Relaxed structures: amorphous SiO2/HfO2 with an oxide layer of 50% Ag and 50% C

Each slab has the added oxide between SiO2 below and HfO2 above. Learned potentials melted, quenched and relaxed it. DFT then relaxed only its middle, for up to 12 steps.

A slab (Ag4C4Hf24O106Si24), relaxed in r2SCAN:
162
Lattice="10.5 0 0 0 10.5 0 0 0 29" pbc="T T F"
O 5.884 4.93 5.028
O 6.747 2.186 5.114
O 7.482 9.965 5.181
O 4.007 6.961 5.313
O 6.456 7.503 5.326
O 4.28 2.982 5.477
O 2.08 8.963 5.521
O 2.395 1.121 5.596
O 1.597 6.34 5.65
Si 5.82 3.424 5.684
O 1.711 3.65 5.681
Si 5.43 6.338 5.756
Si 7.099 0.85 5.981
Si 2.645 7.499 6.002
O 8.898 7.745 6.039
Si 7.484 8.54 5.992
Si 2.865 2.581 6.117
O 9.919 5.189 6.1
Si 1.023 4.974 6.292
Si 1.762 10.338 6.351
O 0.201 0.15 6.681
O 5.765 0.5 6.881
Si 9.241 6.435 6.929
O 8.332 1.097 7.001
O 6.34 3.605 7.225
O 5.428 6.012 7.371
O 7.07 8.876 7.54
O 7.943 5.783 7.621
O 2.886 7.628 7.607
O 3.097 2.569 7.717
Si 9.657 0.679 7.811
O 2.472 10.2 7.795
O 1.308 4.886 7.894
Si 6.574 5.019 8.008
O 10.321 6.966 8.05
Si 6.027 9.979 8.131
Si 3.154 8.936 8.529
O 10.076 2.051 8.605
O 4.735 9.194 8.659
O 9.379 10.026 8.932
Si 0.56 5.832 8.984
O 6.623 0.35 9.32
Si 3.127 2.567 9.305
O 6.524 4.942 9.61
O 9.852 5.102 9.773
O 3.746 1.19 9.924
O 1.673 2.784 9.946
O 3.979 3.786 9.964
O 2.566 8.783 9.999
Si 0.227 2.14 10.123
O 1.661 6.245 10.075
Ag 6.115 7.322 10.195
Si 9.543 10.143 10.553
O 0.304 0.638 10.74
O 7.013 2.591 10.661
Si 6.864 0.985 10.775
Si 6.817 4.15 11.025
O 9.958 3.024 11.219
O 8.238 0.302 11.273
Si 9.694 4.615 11.334
O 9.813 8.715 11.287
Si 4.002 0.964 11.53
Si 3.125 8.651 11.53
Si 3.974 3.938 11.6
O 4.607 8.086 11.604
O 5.597 0.65 11.725
O 8.123 4.794 11.71
Si 1.728 6.107 11.702
O 7.813 7.801 11.729
O 5.507 4.381 11.963
O 2.903 5.031 12.089
O 3.126 10.221 12.087
O 3.695 2.431 12.221
O 0.278 5.507 12.162
C 8.896 8.183 12.167
O 2.095 7.59 12.265
Ag 5.792 8.714 13.273
O 9.287 8.139 13.368
O 9.6 3.686 14.123
O 6.801 6.251 14.275
O 4.522 0.58 14.444
C 5.858 5.684 14.652
C 4.152 1.558 14.932
O 4.911 5.122 15.022
O 6.953 9.289 14.97
C 9.434 3.316 15.267
O 3.766 2.543 15.422
Hf 8.609 8.153 15.351
O 8.653 2.328 15.677
O 8.999 6.389 16.023
O 4.504 8.242 16.265
O 9.885 9.254 16.264
O 10.068 3.836 16.357
Hf 5.878 9.549 16.654
Ag 2.752 9.317 16.793
O 5.238 0.924 17.241
Ag 3.636 6.455 17.271
O 7.475 8.303 17.333
O 2.467 0.85 17.492
O 3.108 4.113 17.613
O 7.785 0.615 17.658
Hf 9.025 2.53 17.728
O 7.769 4.256 17.662
Hf 9.478 5.674 17.758
Hf 3.8 2.295 17.856
O 1.035 6.03 17.911
Hf 9.253 9.624 18.137
O 10.293 1.031 18.21
O 9.79 7.565 18.565
O 10.296 3.902 18.801
O 5.566 6.087 18.822
O 5.594 9.396 18.798
Hf 1.711 4.429 19.039
Hf 6.494 0.829 19.142
O 5.353 2.668 19.131
Hf 1.474 0.557 19.209
Hf 6.588 4.399 19.209
Hf 1.261 7.731 19.247
Hf 6.691 7.725 19.18
O 0.218 9.507 19.531
O 2.549 2.425 19.582
O 7.888 2.436 19.61
O 8.013 5.971 19.628
O 2.638 9.351 19.579
O 7.912 9.512 19.736
O 2.58 6.113 19.773
O 6.736 0.75 21.308
O 1.484 0.752 21.306
O 1.48 4.24 21.317
O 6.731 4.239 21.31
O 1.483 7.738 21.306
O 6.734 7.74 21.304
O 4.009 0.743 21.497
O 9.259 0.746 21.505
O 4.005 4.239 21.51
O 9.256 4.243 21.513
O 4.005 7.736 21.495
O 9.256 7.744 21.501
Hf 2.889 2.49 21.796
Hf 8.141 2.493 21.798
Hf 2.888 5.987 21.795
Hf 8.141 5.992 21.793
Hf 2.893 9.49 21.783
Hf 8.143 9.494 21.791
Hf 0.228 0.743 22.891
Hf 5.475 0.739 22.888
Hf 0.225 4.242 22.899
Hf 5.476 4.237 22.893
Hf 0.225 7.743 22.888
Hf 5.474 7.737 22.883
O 1.517 2.489 23.27
O 4.325 2.485 23.322
O 6.765 2.491 23.267
O 9.577 2.492 23.327
O 1.515 5.994 23.267
O 4.326 5.992 23.319
O 6.764 5.991 23.26
O 9.575 5.997 23.321
O 1.516 9.494 23.25
O 4.326 9.487 23.308
O 6.764 9.491 23.255
O 9.578 9.493 23.319

A slab (Ag4C4Hf24O106Si24), relaxed in r2SCAN:
162
Lattice="10.5 0 0 0 10.5 0 0 0 30" pbc="T T F"
O 0.84 8.941 5.487
O 9.098 7.178 5.729
O 5.346 7.885 5.806
O 3.725 9.862 5.75
O 6.382 10.398 5.941
O 8.989 4.465 5.992
O 1.665 0.791 6.054
O 8.192 1.866 6.146
O 2.261 3.598 6.218
O 4.191 5.452 6.182
O 6.791 5.821 6.207
Si 2.143 9.735 6.191
Si 9.937 8.491 6.266
Si 5.168 9.394 6.374
O 8.937 9.77 6.356
Si 8.383 5.905 6.476
Si 5.375 6.476 6.604
Si 7.77 0.373 6.655
Si 1.586 2.216 6.816
Si 9.028 3.075 6.843
O 0.037 2.566 7.022
Si 2.922 4.879 7.01
O 1.899 6.135 7.249
O 2.336 8.826 7.552
O 10.449 7.977 7.72
Si 1.474 7.513 8.029
O 5.347 9.317 8.002
O 8.534 5.994 8.101
O 2.355 1.893 8.202
O 5.153 6.781 8.202
O 7.542 0.557 8.25
O 8.458 3.424 8.341
O 3.437 4.273 8.441
Si 5.214 8.133 9.117
Si 8.52 4.809 9.211
Si 2.932 2.97 9.256
O 1.486 7.108 9.614
Si 7.61 1.087 9.778
O 9.919 4.706 9.974
O 3.936 8.517 9.984
O 6.601 2.299 10.147
O 9.153 1.456 10.158
O 4.059 2.332 10.152
O 1.746 3.492 10.214
O 7.328 5.063 10.215
O 6.453 7.918 10.159
O 7.138 0.007 10.91
Si 0.498 4.103 10.985
Si 5.316 2.546 11.119
Si 1.456 6.918 11.232
O 0.636 0.337 11.491
Si 9.925 1.392 11.583
Si 3.75 8.399 11.584
O 5.508 4.039 11.723
Si 6.901 4.873 11.764
O 0.907 5.474 11.788
O 2.978 6.991 11.796
Si 6.557 7.847 11.79
O 10.454 2.897 11.943
O 0.627 8.164 11.892
O 2.819 9.605 12.057
O 6.638 6.351 12.347
O 5.036 1.579 12.364
O 5.155 8.461 12.354
O 7.802 8.67 12.443
Si 1.223 9.621 12.38
Si 7.617 10.296 12.462
O 8.062 4.188 12.63
O 8.906 0.763 12.693
O 6.609 0.118 13.672
Ag 9.517 5.349 13.685
Si 5.261 1.018 13.871
O 1.112 9.871 13.959
O 3.994 0.147 14.376
O 2.557 3.651 14.364
Ag 7.42 3.291 14.481
O 2.124 7.514 14.697
O 5.515 2.171 14.96
O 0.404 6.204 15.184
Hf 2.634 9.569 15.213
C 2.107 3.736 15.429
C 1.259 7.091 15.499
O 4.253 8.506 16.142
O 8.844 1.818 16.299
O 1.604 3.82 16.479
Ag 9.259 5.847 16.544
O 6.227 7.534 16.641
O 1.988 0.199 16.651
Ag 4.426 2.117 16.712
O 1.257 7.616 16.711
O 7.288 3.357 16.88
C 5.22 8.26 16.898
C 8.196 2.417 17.116
O 5.225 8.743 18.148
O 3.176 2.178 18.477
O 8.274 2.275 18.471
O 0.471 5.485 18.54
O 2.984 5.569 18.543
O 8.251 5.711 18.486
O 8.186 8.825 18.456
Hf 1.8 0.529 18.557
O 0.574 2.207 18.564
O 5.73 5.622 18.595
Hf 1.719 7.196 18.736
O 2.568 9.071 18.748
Hf 6.996 4.083 18.833
Hf 6.849 7.404 18.784
Hf 1.643 3.876 18.969
O 0.107 0.078 19.627
O 5.311 0.287 19.928
O 0.116 7.551 19.908
Hf 9.61 1.964 20.04
O 5.439 3.595 19.996
Hf 4.183 9.127 20.032
Hf 9.227 9.155 20.046
Hf 4.31 5.61 20.064
Hf 9.586 5.655 20.083
Hf 4.323 1.936 20.166
O 5.407 7.469 20.287
O 0.169 3.839 20.39
O 2.81 0.447 20.516
O 8.154 3.949 20.484
O 2.888 7.224 20.511
O 8.298 0.431 20.604
O 2.922 3.877 20.558
O 8.121 7.274 20.561
O 4.066 2.101 22.199
O 9.314 2.112 22.191
O 4.068 5.607 22.198
O 9.318 5.598 22.191
O 4.064 9.104 22.199
O 9.312 9.1 22.19
O 1.54 2.106 22.385
O 6.788 2.106 22.386
O 1.543 5.606 22.39
O 6.791 5.604 22.383
O 1.538 9.105 22.385
O 6.787 9.106 22.386
Hf 2.657 0.355 22.681
Hf 7.904 0.355 22.674
Hf 2.66 3.855 22.681
Hf 7.911 3.855 22.676
Hf 2.659 7.356 22.683
Hf 7.906 7.355 22.673
Hf 0.072 2.104 23.775
Hf 5.325 2.103 23.781
Hf 0.072 5.602 23.777
Hf 5.328 5.603 23.779
Hf 0.07 9.103 23.774
Hf 5.322 9.103 23.782
O 9.281 0.356 24.139
O 9.282 7.352 24.143
O 1.221 0.354 24.203
O 4.031 0.353 24.153
O 6.474 0.355 24.206
O 1.225 3.853 24.205
O 4.036 3.856 24.151
O 6.478 3.854 24.204
O 9.284 3.857 24.152
O 1.222 7.356 24.206
O 4.034 7.356 24.154
O 6.476 7.353 24.202

A slab (Ag4C4Hf24O106Si24), relaxed in r2SCAN:
162
Lattice="10.5 0 0 0 10.5 0 0 0 29" pbc="T T F"
O 9.739 0.756 5.002
O 1.187 9.284 5.132
O 9.006 8.667 5.33
O 8.738 3.546 5.429
O 8.251 6.157 5.414
Si 10.173 9.781 5.588
O 3.973 8.956 5.731
O 6.047 0.08 5.847
O 2.245 6.961 5.789
Si 9.345 2.083 5.913
O 5.645 2.652 5.939
O 3.972 4.904 5.938
O 6.487 8.022 6
Si 2.411 8.58 6.004
Si 8.047 7.609 6.127
Si 8.325 4.835 6.351
Si 5.438 9.182 6.407
O 3.032 2.526 6.457
O 0.265 2.458 6.579
Si 4.377 3.445 6.57
Si 6.451 1.424 6.651
Si 2.793 5.747 6.717
O 8.058 1.578 6.773
Si 1.647 2.975 7.211
O 1.712 4.614 7.189
O 6.914 4.845 7.198
O 10.213 9.863 7.209
O 9.506 5.06 7.463
O 2.159 9.079 7.54
O 8.411 7.379 7.736
O 3.34 6.514 8.03
O 5.422 9.258 8.05
O 4.755 3.789 8.131
O 0.404 7.352 8.133
O 5.941 1.275 8.184
Si 0.667 8.96 8.153
Si 9.608 6.411 8.362
O 1.731 2.239 8.641
Si 6.05 4.673 8.579
Si 5.835 10.44 9.091
O 9.519 2.497 9.377
O 5.455 5.991 9.358
Si 3.889 6.513 9.548
O 7.109 3.892 9.577
O 0.378 9.522 9.588
Si 0.607 2.374 9.817
O 7.287 10.114 9.775
O 9.722 6.003 9.922
O 4.768 0.271 10.263
Si 8.307 3.102 10.338
O 3.568 7.965 10.278
O 0.907 3.842 10.399
O 3.097 5.471 10.507
O 0.79 1.192 10.935
Si 10.363 4.937 10.983
O 7.754 1.835 11.147
Si 0.342 10.114 11.058
Si 7.758 0.213 11.227
O 9.042 4.092 11.436
O 9.269 10.106 11.563
Si 2.964 8.439 11.755
O 1.476 9.196 11.809
Si 4.884 0.281 11.898
Si 2.513 5.53 12.03
O 0.85 5.616 12.078
O 6.467 10.423 12.19
O 3.984 9.516 12.407
O 4.306 1.698 12.478
O 2.914 7.031 12.605
O 3.143 4.239 12.776
Si 3.618 2.822 13.495
O 7.271 8.184 13.794
O 8.584 1.013 13.86
Ag 0.195 1.552 13.888
O 2.288 2.201 14.205
C 7.636 1.464 14.534
O 6.499 0.897 14.669
O 4.636 3.142 14.705
C 7.653 8.77 14.708
O 10.271 6.589 15.011
O 7.708 2.597 15.236
O 4.556 6.163 15.323
C 9.25 6.189 15.37
C 4.519 7.324 15.356
O 4.502 8.484 15.384
O 8.093 9.3 15.649
O 8.188 5.808 15.687
O 1.174 0.354 16.011
Ag 9.532 3.014 16.108
Hf 5.74 2.276 16.16
Hf 2.228 2.007 16.294
O 4.087 1.096 16.529
O 0.916 3.587 16.592
O 6.195 3.806 17.379
O 6.6 0.853 17.476
O 3.212 3.511 17.642
O 9.755 8.634 17.727
O 2.855 6.151 17.789
O 6.198 8.882 17.807
O 2.824 9.133 17.841
Hf 0.848 10.114 17.834
O 9.58 0.705 17.94
O 9.823 5.661 17.932
O 6.238 6.219 17.919
Hf 8.059 9.938 17.931
Hf 4.616 10.207 18.021
Hf 1.236 4.939 18.117
Hf 4.578 5.043 18.215
Hf 7.886 5.066 18.237
O 1.811 1.316 18.328
O 4.425 1.134 19.331
Ag 9.575 2.389 19.256
Hf 9.881 7.522 19.423
Hf 2.805 7.716 19.354
Hf 6.207 7.656 19.427
Ag 6.748 1.89 19.493
Hf 3.021 2.496 19.473
O 8.044 6.65 19.548
O 1.109 6.539 19.557
O 1.277 3.795 19.713
O 4.491 6.559 19.651
O 8.008 3.986 19.795
O 0.985 9.097 19.759
O 4.556 9.052 19.813
O 8.004 9.233 19.773
O 4.46 3.94 19.854
O 2.806 2.703 21.5
O 6.294 2.7 21.504
O 9.781 2.702 21.498
O 2.816 7.954 21.493
O 6.306 7.951 21.498
O 9.796 7.953 21.496
O 2.804 5.229 21.697
O 6.3 5.231 21.702
O 9.798 5.228 21.696
O 2.801 10.482 21.687
O 6.3 10.482 21.696
O 9.797 10.48 21.689
Hf 1.049 4.122 21.981
Hf 4.551 4.116 21.989
Hf 8.046 4.116 21.987
Hf 1.05 9.371 21.973
Hf 4.552 9.367 21.977
Hf 8.048 9.366 21.98
Hf 2.798 1.452 23.082
Hf 6.296 1.453 23.089
Hf 9.793 1.454 23.081
Hf 2.807 6.707 23.081
Hf 6.304 6.707 23.088
Hf 9.802 6.705 23.082
O 1.04 2.752 23.448
O 1.057 8.005 23.445
O 1.047 0.312 23.499
O 4.543 0.307 23.505
O 8.048 0.307 23.507
O 4.545 2.75 23.466
O 8.039 2.75 23.465
O 1.053 5.565 23.505
O 4.551 5.561 23.513
O 8.055 5.56 23.511
O 4.557 8.004 23.457
O 8.053 8.002 23.459

A slab (Ag4C4Hf24O106Si24), relaxed in r2SCAN:
162
Lattice="10.5 0 0 0 10.5 0 0 0 29" pbc="T T F"
O 8.508 2.124 5.129
O 8 7.351 5.14
O 0.157 7.94 5.096
O 2.84 7.321 5.179
O 0.565 1.267 5.283
O 5.411 6.386 5.344
O 2.162 9.77 5.293
O 5.884 2.443 5.368
O 3.276 1.653 5.5
O 7.429 4.682 5.497
O 9.048 9.944 5.495
Si 1.643 8.293 5.676
Si 9.2 8.319 5.746
Si 9.534 1 5.762
Si 7.337 3.072 5.802
Si 6.974 6.236 5.815
Si 1.981 0.748 5.909
Si 3.934 6.487 6.038
Si 4.66 1.943 6.318
O 3.195 5.057 6.263
O 4.979 0.571 7.134
O 9.196 7.953 7.349
O 1.437 8.235 7.273
O 9.583 1.3 7.365
O 7.467 2.858 7.41
O 4.41 3.12 7.407
O 7.012 6.582 7.417
O 4.149 7.168 7.48
O 1.915 0.639 7.554
Si 3.121 4.091 7.551
O 1.792 3.168 7.683
O 7.395 0.229 7.98
Si 8.22 1.629 8.168
Si 5.835 0.018 8.387
Si 8.152 7.243 8.377
Si 1.863 1.843 8.646
O 5.642 8.959 8.579
Si 4.386 8.023 8.803
Si 1.679 8.302 8.854
O 3.372 4.733 9.015
O 9.21 6.15 9.034
O 3.135 9.019 9.095
O 1.892 6.774 9.354
O 3.195 1.667 9.468
O 8.508 1.705 9.737
O 0.65 1.897 9.699
O 7.648 8.021 9.71
O 5.572 0.814 9.804
O 0.593 9.008 9.809
Si 3.142 5.964 10.015
O 4.468 6.946 10.007
O 9.465 3.935 10.196
Si 9.79 2.404 10.421
O 6.309 4.24 10.541
Si 9.448 5.494 10.504
Si 4.298 1.419 10.559
Si 7.962 7.712 11.305
O 0.259 5.716 11.399
O 8.246 6.105 11.414
Si 0.385 8.882 11.436
O 2.82 5.614 11.541
O 4.233 2.723 11.557
C 6.156 4.502 11.666
O 9.344 8.493 11.688
O 3.784 0.447 11.841
O 9.875 2.057 11.985
O 1.451 7.856 12.09
O 0.701 10.3 12.12
Ag 5.104 9.255 12.158
Si 1.497 6.227 12.312
O 6.799 8.077 12.324
Si 3.435 1.863 12.717
Si 0.45 1.206 12.829
O 6 4.757 12.787
O 1.854 2.028 12.854
O 7.029 1.091 13.268
O 1.543 5.812 13.832
O 4.198 1.932 14.118
O 10.263 0.96 14.287
Ag 7.122 7.426 14.347
C 6.978 0.752 14.385
O 3.252 3.758 15.034
C 3.771 2.655 15.21
O 6.913 0.403 15.496
C 0.143 1.387 15.507
O 1.315 1.701 15.727
Hf 1.815 5.503 15.798
Ag 9.019 5.363 16.028
O 4.031 2.033 16.264
O 0.37 4.181 16.254
O 7.49 6.927 16.303
O 0.594 6.975 16.344
O 9.736 1.467 16.393
O 3.329 6.563 16.623
Ag 7.248 2.209 17.53
Hf 0.422 2.768 17.756
O 2.304 3.984 17.88
O 9.031 9.033 17.929
O 5.435 3.562 17.988
Hf 0.281 7.867 18.042
O 2.046 9.103 17.962
O 9.044 3.504 18.07
Hf 7.506 7.588 18.109
O 5.527 8.45 18.118
O 1.986 1.492 18.317
Hf 3.769 2.445 18.264
Hf 3.571 7.613 18.255
O 9.392 6.558 18.739
O 1.687 6.73 18.987
O 7.164 0.573 19.116
O 7.055 5.915 19.102
O 4.174 0.764 19.255
O 10.413 0.998 19.298
O 4.077 6.025 19.413
Hf 8.885 4.753 19.536
Hf 1.907 10.357 19.509
Hf 5.612 4.669 19.586
Hf 2.215 4.97 19.63
Hf 5.594 9.894 19.604
Hf 8.948 10.241 19.578
O 0.378 3.948 19.867
O 0.303 9.003 20.017
O 3.756 3.525 20.083
O 7.34 8.703 20.086
O 3.701 8.869 20.071
O 7.291 3.604 20.167
O 2.046 4.788 21.716
O 5.543 4.794 21.714
O 9.045 4.788 21.712
O 2.047 10.036 21.715
O 5.544 10.043 21.712
O 9.041 10.039 21.713
O 2.044 2.259 21.908
O 5.543 2.266 21.906
O 9.045 2.262 21.908
O 2.044 7.509 21.91
O 5.544 7.516 21.913
O 9.044 7.511 21.903
Hf 0.295 3.376 22.198
Hf 3.793 3.379 22.197
Hf 7.295 3.38 22.195
Hf 0.295 8.625 22.195
Hf 3.792 8.628 22.2
Hf 7.295 8.63 22.196
Hf 2.043 0.789 23.3
Hf 5.543 0.793 23.296
Hf 9.043 0.79 23.298
Hf 2.043 6.039 23.301
Hf 5.543 6.043 23.301
Hf 9.043 6.042 23.295
O 0.294 1.937 23.727
O 3.793 1.939 23.724
O 7.293 1.94 23.721
O 0.294 4.746 23.669
O 3.795 4.747 23.672
O 7.294 4.748 23.669
O 0.291 7.188 23.724
O 3.792 7.188 23.728
O 7.297 7.19 23.723
O 0.292 9.995 23.666
O 3.795 9.997 23.673
O 7.294 9.998 23.671

A slab (Ag4C4Hf24O106Si24), relaxed in r2SCAN:
162
Lattice="10.5 0 0 0 10.5 0 0 0 30" pbc="T T F"
O 2.934 7.616 5.345
O 2.021 5.082 5.499
O 2.283 10.496 5.713
O 10.009 3.853 5.864
O 4.697 5.555 5.903
Si 3.159 6.142 6.029
O 1.854 2.555 6.119
O 7.084 4.106 6.12
Si 2.674 8.983 6.227
Si 1.091 3.98 6.297
O 6.705 0.15 6.478
Si 2.622 1.268 6.697
O 4.266 1.364 6.685
Si 8.585 3.684 6.71
O 9.384 10.019 6.674
Si 6.032 5.204 6.793
O 4.204 9.258 6.804
O 6.965 6.523 7.047
Si 5.177 0.056 7.084
O 8.49 2.088 7.054
O 1.292 8.655 7.059
Si 8.154 0.487 7.205
O 9.471 7.399 7.277
Si 10.236 8.835 7.47
O 2.877 6.383 7.616
O 1.141 4.42 7.863
O 8.774 4.814 7.891
Si 8.352 6.4 7.909
O 2.164 1.002 8.257
O 5.543 4.683 8.267
O 5.476 10.496 8.647
Si 2.068 5.465 8.68
O 8.065 0.122 8.783
O 10.206 9.215 9.05
O 8.075 6.745 9.435
O 3.177 4.691 9.517
O 1.038 6.329 9.541
Ag 9.873 2.735 9.566
Si 4.795 4.781 9.71
Si 2.411 0.992 9.857
Si 9.051 10.001 9.952
Si 5.241 0.232 10.207
O 3.937 1.197 10.265
O 1.631 2.369 10.336
O 1.992 10.032 10.425
O 5.14 6.171 10.469
O 5.114 3.55 10.687
O 4.93 9.275 10.847
Si 8.322 7.274 10.943
O 8.299 8.899 10.863
O 9.594 0.694 10.959
O 6.418 0.892 11.095
Si 0.747 6.316 11.143
O 0.843 4.717 11.541
O 9.746 6.755 11.465
O 1.7 7.526 11.68
Si 1.54 3.242 11.771
Si 1.864 9.152 11.82
O 7.237 6.654 11.927
Si 5.663 6.298 12.033
Si 4.597 3.549 12.284
O 2.973 3.623 12.338
Si 4.705 9.063 12.448
O 0.606 9.829 12.514
Si 10.29 0.736 12.568
O 0.613 2.18 12.576
Si 6.176 1.121 12.739
O 4.884 2.089 12.85
O 5.336 4.911 12.754
O 4.955 7.524 12.791
O 3.154 9.405 12.754
O 5.626 10.128 13.247
O 7.343 1.773 13.519
O 9.529 0.599 13.919
O 7.992 8.187 14.365
C 9.109 7.968 14.66
O 10.227 7.734 14.915
O 4.524 3.835 14.957
Hf 8.298 1.335 15.366
O 5.528 5.807 15.376
O 2.273 6.276 15.364
Ag 4.669 9.947 15.541
C 4.923 4.779 15.736
O 7.022 0.084 16.017
O 7.798 3.263 15.987
C 2.256 7.276 15.952
Ag 4.697 2.154 16.227
O 2.248 8.31 16.508
O 9.494 1.231 16.903
Ag 6.848 6.82 16.928
O 4.669 4.587 17.034
C 8.198 3.805 17.081
O 8.776 4.939 17.106
O 5.102 8.635 17.308
O 5.085 0.831 17.792
O 8.218 8.61 17.759
Hf 6.675 9.873 17.915
O 8.027 3.218 18.23
O 2.785 6.523 18.711
Hf 9.356 1.363 18.845
O 2.815 3.028 18.836
Hf 3.982 8.232 18.93
O 10.496 3.135 18.976
Hf 4.13 4.804 18.953
O 0.044 6.438 18.966
O 10.336 10.082 19.039
O 5.311 6.429 19.153
O 7.599 0.541 19.318
Hf 4.053 1.462 19.324
Hf 9.286 4.82 19.294
Hf 9.421 8.163 19.3
O 2.946 10.011 19.251
O 8.072 6.475 19.398
O 5.301 3.352 19.797
O 5.833 8.97 19.826
Hf 1.436 3.151 20.421
Hf 1.62 6.492 20.419
O 0.743 8.267 20.527
Hf 6.582 7.053 20.593
Hf 1.223 10.202 20.594
O 2.927 4.773 20.688
O 2.528 1.427 20.837
O 5.105 1.01 20.945
O 10.422 1.395 20.887
O 8.218 4.124 20.906
O 0.261 4.844 20.933
O 3.527 7.801 20.88
O 8.224 8.69 20.886
Hf 6.407 3.38 21.556
Hf 6.53 10.144 21.609
O 5.607 5.391 21.7
O 7.416 1.632 21.986
O 7.982 6.524 22.137
O 5.96 8.052 22.341
O 2.433 9.86 22.34
O 2.068 3.216 22.465
O 2.287 6.476 22.48
O 10.443 9.835 22.463
Hf 3.644 1.224 22.602
Hf 9.283 4.904 22.72
O 10.329 6.694 22.718
Hf 9.25 1.081 22.754
O 4.692 3.042 22.755
Hf 3.587 4.837 22.779
Hf 3.875 8.261 22.788
O 9.938 3 22.959
O 4.871 10.184 23.026
Hf 8.946 8.203 23.125
O 7.943 9.997 23.123
O 7.374 4.416 23.499
Hf 6.5 6.28 23.578
O 4.505 6.427 23.84
Hf 1.251 9.933 24.053
Hf 1.075 3.048 24.159
Hf 1.19 6.586 24.178
O 2.463 1.265 24.265
O 10.459 1.083 24.447
O 2.544 8.312 24.419
O 2.456 4.691 24.488
O 10.479 4.874 24.5
O 7.776 7.407 24.53
O 0.017 8.344 24.603

A slab (Ag4C4Hf24O106Si24), relaxed in r2SCAN:
162
Lattice="10.5 0 0 0 10.5 0 0 0 30" pbc="T T F"
O 0.076 7.246 5.438
O 2.615 6.814 5.614
O 3.907 4.44 6.019
O 7.717 6.801 5.968
O 5.443 2.107 6.105
O 1.752 9.341 6.08
O 6.523 4.466 6.156
Si 1.427 7.761 6.19
O 3.986 0.092 6.265
O 5.176 6.732 6.257
Si 3.738 6.014 6.447
Si 9.23 7.217 6.368
O 6.92 10.473 6.45
Si 5.208 3.607 6.582
O 9.103 8.836 6.553
Si 6.545 5.991 6.724
Si 5.449 0.635 6.784
Si 2.524 10.424 7.012
O 1.488 1.186 7.238
Si 8.323 10.082 7.221
O 9.348 0.839 7.423
O 9.539 5.99 7.412
O 10.342 3.313 7.452
O 1.266 7.563 7.807
Si 0.108 1.765 7.932
O 3.376 6.123 8.032
O 5.057 3.62 8.198
Si 10.142 4.735 8.232
O 5.37 0.556 8.404
O 6.45 5.825 8.374
O 2.964 9.984 8.531
O 7.96 9.428 8.648
O 1.083 5.178 8.843
Si 2.001 6.512 8.803
Si 5.653 4.68 9.262
Si 4.172 0.146 9.409
O 0.21 1.548 9.516
O 9.334 4.423 9.63
O 6.822 3.811 9.901
Si 6.93 10.095 10.06
O 3.671 1.442 10.184
O 5.291 9.673 10.223
O 4.493 4.926 10.323
O 2.384 6.918 10.307
O 6.945 1.234 10.537
Si 0.228 1.523 11.134
Si 6.865 2.775 11.117
Si 9.448 4.132 11.235
O 7.67 9.364 11.31
O 0.157 3.087 11.556
O 9.649 0.463 11.696
O 1.619 0.956 11.706
Si 3.105 1.534 11.702
Si 4.266 4.236 11.78
O 9.957 8.222 11.838
O 8.216 3.252 11.853
Si 2.735 6.843 11.894
O 9.601 5.536 12.026
O 3.121 3.116 12.052
O 5.607 3.311 12.08
O 3.292 8.318 12.215
Si 9.039 9.535 12.166
O 4.001 0.482 12.533
O 3.713 5.63 12.471
O 6.857 6.419 12.717
O 1.363 6.595 12.691
Si 10.273 6.858 12.676
Si 3.933 9.465 13.133
O 5.376 9.007 13.598
C 6.283 6.168 13.683
O 8.855 9.521 13.799
O 9.84 7.116 14.222
O 2.939 9.679 14.447
O 5.686 5.894 14.637
O 1.312 4.398 14.696
O 1.993 1.163 14.778
C 2.985 0.442 14.961
C 1.922 5.337 14.996
Si 9.161 8.385 15.01
O 2.543 6.26 15.337
Hf 6.31 9.491 15.252
O 4.083 0.739 15.543
O 6.679 0.861 15.455
O 7.652 8.033 15.458
O 7.158 3.565 16.037
O 9.948 8.894 16.308
Ag 1.382 2.261 16.521
Hf 5.563 2.093 16.557
C 8.033 3.081 16.847
O 4.075 3.436 16.8
O 9.281 3.352 16.819
O 5.366 9.022 16.86
Ag 6.589 5.914 16.989
Ag 3.228 7.843 17.119
O 7.539 2.271 17.729
O 4.444 6.014 18.036
O 0.761 0.514 18.135
O 5.17 1.002 18.186
Hf 3.127 4.466 18.245
O 1.212 5.601 18.196
Ag 3.02 10.287 18.152
O 8.506 5.419 18.254
Hf 10.064 9.431 18.28
O 8.133 10.248 18.467
O 1.47 3.116 18.587
Hf 10.137 4.288 18.555
O 1.462 8.43 18.624
Hf 6.11 9.531 18.695
O 6.815 7.714 19.053
O 4.485 8.697 19.55
O 9.7 7.902 19.592
O 9.717 2.724 19.735
O 3.911 3.521 19.698
Hf 8.126 1.43 19.829
Hf 1.115 6.892 19.794
Hf 1.055 1.518 19.856
Hf 8.194 6.521 19.857
Hf 4.859 6.794 19.859
Hf 4.881 1.894 20.05
O 6.649 2.712 20.117
O 2.926 0.793 20.327
O 10.079 5.446 20.335
O 2.946 5.976 20.251
O 6.405 0.181 20.409
O 9.988 0.24 20.37
O 6.438 5.625 20.45
O 1.22 1.525 22.043
O 4.71 1.525 22.042
O 8.216 1.521 22.04
O 1.223 6.773 22.023
O 4.706 6.773 22.025
O 8.216 6.767 22.021
O 1.218 4.243 22.235
O 4.718 4.244 22.235
O 8.218 4.238 22.226
O 1.221 9.497 22.225
O 4.716 9.498 22.225
O 8.218 9.493 22.219
Hf 2.968 0.116 22.523
Hf 6.468 0.111 22.518
Hf 9.97 0.11 22.518
Hf 2.968 5.361 22.514
Hf 6.469 5.355 22.509
Hf 9.968 5.354 22.509
Hf 1.218 2.773 23.63
Hf 4.718 2.774 23.629
Hf 8.218 2.771 23.626
Hf 1.22 8.02 23.61
Hf 4.716 8.022 23.611
Hf 8.218 8.019 23.605
O 2.967 1.478 24.005
O 6.468 1.475 23.995
O 9.968 1.473 23.998
O 2.968 3.923 24.048
O 6.471 3.92 24.048
O 9.964 3.919 24.047
O 2.966 6.728 23.989
O 6.466 6.726 23.976
O 9.969 6.723 23.977
O 2.968 9.171 24.042
O 6.47 9.166 24.037
O 9.967 9.164 24.035
